Relaxed structures: F-43m ZnSe(110) on R-3m RbLaO2(10-14)

4 cells of ZnSe(110) on 3 of RbLaO2(10-14), with [1-10] along [20-2-1]; the film is strained by −1.1% and −2.5% in the plane and +1.2% along its normal. The learned potential PET-MAD placed the film on the substrate, for up to three pairs of terminations. DFT then relaxed up to 6 Å on each side of the interface, with the rest of the substrate held and the rest of the film rigid, and the same atoms of each slab alone.

The interface (21 La, 42 O, 21 Rb, 40 Se and 40 Zn atoms), relaxed in r2SCAN+rVV10:
164
Lattice="0 7.7844 0 -11.1671 0 0 0 0 51.2" pbc="T T F"
Rb -11.164 4.903 6.663
Rb -7.441 4.903 6.663
Rb -3.719 4.903 6.663
O -9.307 7.276 6.865
O -5.585 7.276 6.865
O -1.862 7.276 6.865
La -7.446 0.943 6.981
La -3.724 0.943 6.981
La -0.002 0.943 6.981
O -9.306 2.611 7.163
O -5.584 2.611 7.163
O -1.861 2.611 7.163
O -11.164 1.218 9.305
O -7.442 1.218 9.305
O -3.72 1.218 9.305
La -9.309 2.841 9.531
La -5.586 2.841 9.531
La -1.864 2.841 9.531
Rb -9.303 6.656 9.599
Rb -5.58 6.656 9.599
Rb -1.858 6.656 9.599
O -7.444 4.396 9.81
O -3.722 4.396 9.81
O 0 4.396 9.81
O -9.306 2.97 12.022
O -5.583 2.97 12.022
O -1.861 2.97 12.022
Rb -7.445 0.664 12.26
Rb -3.722 0.664 12.26
Rb 0 0.664 12.26
La -7.445 4.557 12.26
La -3.722 4.557 12.26
La 0 4.557 12.26
O -9.306 6.144 12.498
O -5.583 6.144 12.498
O -1.861 6.144 12.498
O -7.445 4.75 14.71
O -3.722 4.75 14.71
O 0 4.75 14.71
Rb -9.306 2.445 14.948
Rb -5.583 2.445 14.948
Rb -1.861 2.445 14.948
La -9.306 6.337 14.948
La -5.583 6.337 14.948
La -1.861 6.337 14.948
O -7.445 0.139 15.186
O -3.722 0.139 15.186
O 0 0.139 15.186
O -9.306 6.53 17.398
O -5.583 6.53 17.398
O -1.861 6.53 17.398
La -7.445 0.332 17.636
La -3.722 0.332 17.636
La 0 0.332 17.636
Rb -7.445 4.224 17.636
Rb -3.722 4.224 17.636
Rb 0 4.224 17.636
O -9.306 1.919 17.874
O -5.583 1.919 17.874
O -1.861 1.919 17.874
O -7.453 0.523 20.084
O -3.707 0.495 20.089
O -0.006 0.505 20.085
La -9.301 2.085 20.321
Rb -9.276 5.983 20.278
Rb -5.584 5.987 20.309
Rb -1.887 6.023 20.342
La -5.578 2.055 20.359
La -1.872 2.094 20.365
O -7.436 3.667 20.601
O -0.028 3.719 20.63
O -3.699 3.711 20.688
O -9.323 2.288 22.706
O -5.576 2.256 22.725
O -1.86 2.3 22.731
La -7.438 3.918 22.944
La -11.087 3.832 22.993
O -9.311 5.338 22.959
O -5.566 5.33 22.956
Rb -11.11 7.776 22.996
La -3.805 3.817 23.055
Rb -7.506 7.758 23.22
Rb -3.736 7.735 23.311
O -1.934 5.322 23.879
Zn -1.438 5.443 25.688
Se -5.625 3.488 26.075
Se -5.619 7.416 26.135
Se -11.101 3.514 26.172
Se -11.11 7.346 26.165
Zn -1.078 1.54 26.691
Zn -6.742 5.448 26.768
Zn -6.758 1.566 26.853
Se -2.78 5.437 28.012
Se -2.908 1.556 28.234
Zn -4.277 3.572 28.167
Zn -4.26 7.318 28.191
Zn -9.952 3.529 28.258
Zn -9.979 7.345 28.257
Se -8.539 1.542 28.376
Se -8.479 5.443 28.357
Se -5.63 3.49 30.232
Zn -1.607 5.434 30.174
Se -5.628 7.379 30.241
Zn -7.071 1.541 30.319
Zn -1.546 1.549 30.271
Se -0.127 3.507 30.286
Zn -7.061 5.434 30.335
Se -0.135 7.368 30.293
Se -8.472 1.543 32.29
Se -2.889 1.543 32.29
Zn -9.904 3.489 32.29
Zn -4.32 3.489 32.29
Se -8.472 5.436 32.29
Se -2.889 5.436 32.29
Zn -9.904 7.382 32.29
Zn -4.32 7.382 32.29
Zn -7.112 1.543 34.31
Zn -1.528 1.543 34.31
Se -5.681 3.489 34.31
Se -0.097 3.489 34.31
Zn -7.112 5.436 34.31
Zn -1.528 5.436 34.31
Se -5.681 7.382 34.31
Se -0.097 7.382 34.31
Se -8.472 1.543 36.33
Se -2.889 1.543 36.33
Zn -9.904 3.489 36.33
Zn -4.32 3.489 36.33
Se -8.472 5.436 36.33
Se -2.889 5.436 36.33
Zn -9.904 7.382 36.33
Zn -4.32 7.382 36.33
Zn -7.112 1.543 38.35
Zn -1.528 1.543 38.35
Se -5.681 3.489 38.35
Se -0.097 3.489 38.35
Zn -7.112 5.436 38.35
Zn -1.528 5.436 38.35
Se -5.681 7.382 38.35
Se -0.097 7.382 38.35
Zn -9.891 3.495 40.339
Zn -4.307 3.495 40.339
Zn -9.891 7.387 40.339
Zn -4.307 7.387 40.339
Se -8.452 1.548 40.389
Se -2.869 1.548 40.389
Se -8.452 5.441 40.389
Se -2.869 5.441 40.389
Se -5.689 3.498 42.351
Se -0.105 3.498 42.351
Se -5.689 7.39 42.351
Se -0.105 7.39 42.351
Zn -7.134 1.552 42.478
Zn -1.55 1.552 42.478
Zn -7.134 5.444 42.478
Zn -1.55 5.444 42.478
Zn -9.493 3.498 43.924
Zn -3.91 3.498 43.924
Zn -9.493 7.39 43.924
Zn -3.91 7.39 43.924
Se -8.339 1.551 44.582
Se -2.756 1.551 44.582
Se -8.339 5.444 44.582
Se -2.756 5.444 44.582

The strained slab of F-43m ZnSe(110) alone (40 Se and 40 Zn atoms), relaxed in r2SCAN+rVV10:
80
Lattice="0 7.7844 0 -11.1671 0 0 0 0 32" pbc="T T F"
Se -11.126 3.461 6.737
Se -5.542 3.462 6.737
Se -11.126 7.354 6.737
Se -5.542 7.354 6.737
Zn -6.695 1.516 7.395
Zn -1.111 1.516 7.395
Zn -6.694 5.408 7.396
Zn -1.111 5.408 7.395
Zn -9.92 3.462 8.842
Zn -4.336 3.462 8.841
Zn -9.92 7.354 8.842
Zn -4.336 7.354 8.842
Se -8.475 1.515 8.97
Se -2.891 1.515 8.97
Se -8.475 5.408 8.97
Se -2.891 5.408 8.97
Se -5.655 3.458 10.931
Se -0.071 3.458 10.931
Se -5.655 7.35 10.931
Se -0.072 7.35 10.931
Zn -7.094 1.512 10.981
Zn -1.51 1.512 10.981
Zn -7.094 5.404 10.981
Zn -1.51 5.404 10.981
Se -8.469 1.507 12.971
Se -2.886 1.507 12.971
Zn -9.901 3.453 12.971
Zn -4.317 3.453 12.971
Se -8.469 5.399 12.971
Se -2.886 5.399 12.971
Zn -9.901 7.345 12.971
Zn -4.317 7.345 12.971
Zn -7.109 1.507 14.991
Zn -1.525 1.507 14.991
Se -5.677 3.453 14.991
Se -0.094 3.453 14.991
Zn -7.109 5.399 14.991
Zn -1.525 5.399 14.991
Se -5.677 7.345 14.991
Se -0.094 7.345 14.991
Se -8.469 1.507 17.011
Se -2.886 1.507 17.011
Zn -9.901 3.453 17.011
Zn -4.317 3.453 17.011
Se -8.469 5.399 17.011
Se -2.886 5.399 17.011
Zn -9.901 7.345 17.011
Zn -4.317 7.345 17.011
Zn -7.109 1.507 19.031
Zn -1.525 1.507 19.031
Se -5.677 3.453 19.031
Se -0.094 3.453 19.031
Zn -7.109 5.399 19.031
Zn -1.525 5.399 19.031
Se -5.677 7.345 19.031
Se -0.094 7.345 19.031
Zn -9.888 3.458 21.02
Zn -4.304 3.458 21.02
Zn -9.888 7.351 21.02
Zn -4.304 7.351 21.02
Se -8.449 1.512 21.071
Se -2.866 1.512 21.071
Se -8.449 5.404 21.071
Se -2.866 5.404 21.071
Se -5.686 3.462 23.032
Se -0.102 3.462 23.032
Se -5.686 7.354 23.032
Se -0.102 7.354 23.032
Zn -7.131 1.516 23.159
Zn -1.547 1.516 23.159
Zn -7.131 5.408 23.159
Zn -1.547 5.408 23.159
Zn -9.49 3.462 24.606
Zn -3.906 3.462 24.606
Zn -9.49 7.354 24.606
Zn -3.906 7.354 24.606
Se -8.336 1.515 25.263
Se -2.753 1.515 25.263
Se -8.336 5.407 25.263
Se -2.753 5.407 25.263
